Relaxed surfaces of AlMn3I7 (R-3)

Miller indices refer to the conventional cell with roughly a = 11.1 Å, c = 22.6 Å. A slab's termination, or an adsorbate's site, needn't be the most stable one. Unless it was free, the lattice is the bulk crystal's, which may come from another functional.

A (0001) slab (4 Al, 28 I and 12 Mn atoms), relaxed in r2SCAN+rVV10+U:
44
Lattice="11.0565 0 0 -5.5283 9.5752 0 0 0 28.7039" pbc="T T F"
Al 5.528 3.192 7.143
I 6.352 0.824 8.777
I -0.797 2.279 8.808
I 3.066 3.662 8.777
I 7.167 5.089 8.777
I 0 6.383 8.841
I 3.954 7.746 8.808
I -3.156 9.126 8.808
Mn 8.701 0.48 10.467
Mn 1.593 1.8 10.467
Mn -1.583 4.545 10.466
Mn 2.383 5.932 10.466
Mn 6.29 7.295 10.467
Mn -0.801 8.673 10.466
I 0 0 12.123
I 0.83 4.092 12.116
I -2.4 6.811 12.116
I 1.57 8.248 12.116
I 3.864 1.255 12.183
I 8.038 2.719 12.183
I 4.683 5.602 12.183
Al 5.528 3.192 13.81
Al 0 6.383 14.893
I 0.845 3.974 16.521
I -2.51 6.856 16.521
I 1.664 8.321 16.521
I 0 0 16.581
I 3.958 1.327 16.588
I 7.928 2.764 16.588
I 4.698 5.484 16.588
Mn 6.329 0.902 18.238
Mn -0.762 2.28 18.237
Mn 3.145 3.643 18.238
Mn 7.111 5.03 18.238
Mn 3.935 7.776 18.237
Mn -3.173 9.095 18.237
I 8.685 0.449 19.897
I 1.575 1.83 19.897
I 5.528 3.192 19.863
I -1.639 4.486 19.927
I 2.462 5.913 19.927
I 6.325 7.297 19.897
I -0.824 8.751 19.927
Al 0 6.383 21.56

A (01-12) slab (8 Al, 56 I and 24 Mn atoms), relaxed in r2SCAN+rVV10+U:
88
Lattice="11.0565 0 0 0 20.0875 0 0 0 29.3899" pbc="T T F"
I 2.92 0.983 7.084
I 2.92 11.026 7.084
I 9.59 8.656 7.83
I 9.59 18.699 7.83
I 10.035 2.536 8.027
I 10.035 12.579 8.027
Mn 0.604 0.343 8.312
Mn 0.604 10.387 8.312
Mn 7.934 0.513 9.057
Al 0.187 5.126 9.076
Mn 7.934 10.557 9.057
Al 0.187 15.169 9.076
I 6.289 2.864 9.16
I 6.289 12.908 9.16
I 5.715 8.917 9.367
I 5.715 18.96 9.367
Mn 4.024 1.097 9.736
Mn 4.024 11.14 9.736
I 2.444 3.597 10.301
I 2.444 13.641 10.301
I 1.74 9.47 10.656
I 1.74 19.513 10.656
I 9.38 4.792 11.409
I 9.38 14.836 11.409
I 8.701 0.627 11.728
I 8.701 10.671 11.728
Mn 7.099 3.056 11.987
Mn 7.099 13.1 11.987
I 5.504 5.438 12.403
I 5.504 15.482 12.403
I 4.765 1.407 12.659
I 4.765 11.451 12.659
Mn 3.179 3.815 13.068
Mn 3.179 13.858 13.068
Al 0.065 9.566 13.224
Al 0.065 19.61 13.224
I 1.58 6.269 13.456
I 1.58 16.313 13.456
I 0.865 2.333 13.966
I 0.865 12.377 13.966
Mn 10.285 4.738 14.167
Mn 10.285 14.782 14.167
I 8.661 7.181 14.59
I 8.661 17.224 14.59
I 7.924 3.161 14.8
I 7.924 13.204 14.8
Mn 6.3 5.603 15.223
Mn 6.3 15.647 15.223
I 4.663 8.008 15.424
I 4.663 18.052 15.424
I 3.949 4.072 15.934
I 3.949 14.116 15.934
Al 5.463 0.775 16.166
Al 5.463 10.819 16.166
Mn 2.349 6.527 16.322
Mn 2.349 16.57 16.322
I 0.763 8.934 16.731
I 0.763 18.978 16.731
I 0.025 4.903 16.987
I 0.025 14.947 16.987
Mn 9.486 7.285 17.402
Mn 9.486 17.329 17.402
I 7.884 9.714 17.662
I 7.884 19.758 17.662
I 7.205 5.549 17.981
I 7.205 15.593 17.981
I 3.788 0.872 18.734
I 3.788 10.915 18.734
I 3.085 6.744 19.089
I 3.085 16.788 19.089
Mn 1.505 9.245 19.654
Mn 1.505 19.288 19.654
I 10.87 1.425 20.023
I 10.87 11.468 20.023
I 10.295 7.477 20.23
I 10.295 17.521 20.23
Al 5.341 5.216 20.314
Mn 8.651 9.828 20.333
Al 5.341 15.26 20.314
Mn 8.651 19.872 20.333
Mn 4.924 9.998 21.078
Mn 4.924 20.042 21.078
I 6.55 7.806 21.363
I 6.55 17.849 21.363
I 6.995 1.686 21.56
I 6.995 11.729 21.56
I 2.608 9.359 22.306
I 2.608 19.402 22.306

A (10-11) slab (8 Al, 56 I and 24 Mn atoms), relaxed in r2SCAN+rVV10+U:
88
Lattice="11.0565 0 0 0 16.7708 0 0 0 32.7726" pbc="T T F"
I 9.662 5.472 7.221
I 4.134 13.858 7.221
I 5.68 4.686 8.315
I 0.152 13.071 8.315
Mn 0.595 6.133 8.956
Mn 6.123 14.519 8.956
I 2.858 7.62 9.111
I 8.386 16.005 9.111
I 1.793 3.703 9.489
Mn 7.994 5.552 9.516
I 7.321 12.088 9.489
Mn 2.466 13.937 9.516
Mn 4.019 5.345 10.505
Mn 9.547 13.731 10.505
I 9.888 7.5 10.579
I 4.359 15.885 10.579
Al 0.044 1.505 10.67
Al 5.572 9.89 10.67
I 8.676 3.27 10.964
I 3.147 11.655 10.964
I 6.322 6.58 11.785
I 0.794 14.966 11.785
I 4.772 2.882 12.153
I 10.3 11.267 12.153
I 2.455 6.062 12.924
I 7.983 14.447 12.924
Mn 7.108 4.204 13.272
Mn 1.58 12.59 13.272
Al 0.051 7.853 13.389
Al 5.579 16.238 13.389
I 0.865 2.18 13.494
I 6.393 10.565 13.494
Mn 3.169 3.7 14.412
I 9.397 5.57 14.402
Mn 8.697 12.085 14.412
I 3.868 13.955 14.402
I 7.935 1.819 14.714
I 2.407 10.205 14.714
I 5.503 5.049 15.546
I 11.031 13.434 15.546
Mn 10.304 3.164 15.72
Mn 4.776 11.549 15.72
I 3.944 1.302 16.036
I 9.472 9.687 16.036
I 1.584 4.535 16.737
I 7.113 12.92 16.737
Mn 6.281 2.673 17.053
Mn 0.752 11.059 17.053
I 0.025 0.788 17.226
I 5.554 9.174 17.226
I 8.649 4.018 18.058
I 3.121 12.403 18.058
I 7.188 0.267 18.37
Mn 2.359 2.137 18.36
I 1.66 8.653 18.37
Mn 7.887 10.522 18.36
I 4.664 3.657 19.279
I 10.192 12.043 19.279
Al 11.006 6.37 19.384
Al 5.477 14.755 19.384
Mn 9.477 1.632 19.501
Mn 3.948 10.018 19.501
I 8.602 8.16 19.848
I 3.074 16.546 19.848
I 0.756 2.955 20.62
I 6.284 11.34 20.62
I 4.735 7.642 20.988
I 10.263 16.027 20.988
I 7.909 2.567 21.809
I 2.381 10.952 21.809
Al 5.485 4.332 22.103
Al 11.013 12.718 22.103
I 1.169 6.722 22.193
I 6.697 15.108 22.193
Mn 1.509 0.492 22.268
Mn 7.037 8.877 22.268
Mn 8.591 0.285 23.257
I 3.736 2.134 23.284
Mn 3.062 8.67 23.257
I 9.264 10.519 23.284
I 8.199 6.602 23.662
I 2.67 14.988 23.662
Mn 10.462 8.089 23.817
Mn 4.933 16.474 23.817
I 10.904 1.151 24.457
I 5.376 9.536 24.457
I 6.923 0.364 25.551
I 1.395 8.75 25.551
